Relaxed structures: Ba2SrPBi

In Ba2SrPBi, every Ba atom was replaced by Ca or Eu. Each began in the structure of Ba2SrPBi, and the atoms and the lattice relaxed within its symmetry.

Ba2SrPBi (P4/mmm), relaxed in LDA (GPAW):
{"group": "P4/mmm", "cell": {"a": 4.378, "c": 9.494}, "sites": [["Ba", "2g", 0, 0, 0.1789], ["Bi", "1c", 0.5, 0.5, 0], ["P", "1b", 0, 0, 0.5], ["Sr", "1d", 0.5, 0.5, 0.5]]}

Ca2SrPBi (P4/mmm), relaxed in LDA (GPAW):
{"group": "P4/mmm", "cell": {"a": 4.229, "c": 8.407}, "sites": [["Bi", "1c", 0.5, 0.5, 0], ["Ca", "2g", 0, 0, 0.1799], ["P", "1b", 0, 0, 0.5], ["Sr", "1d", 0.5, 0.5, 0.5]]}

Eu2SrPBi (P4/mmm), held on the lattice of Ba2SrPBi, spin-polarized, relaxed in PBE (VASP):
{"group": "P4/mmm", "cell": {"a": 4.502, "c": 9.713}, "sites": [["Bi", "1c", 0.5, 0.5, 0], ["Eu", "2g", 0, 0, 0.1853], ["P", "1b", 0, 0, 0.5], ["Sr", "1d", 0.5, 0.5, 0.5]]}
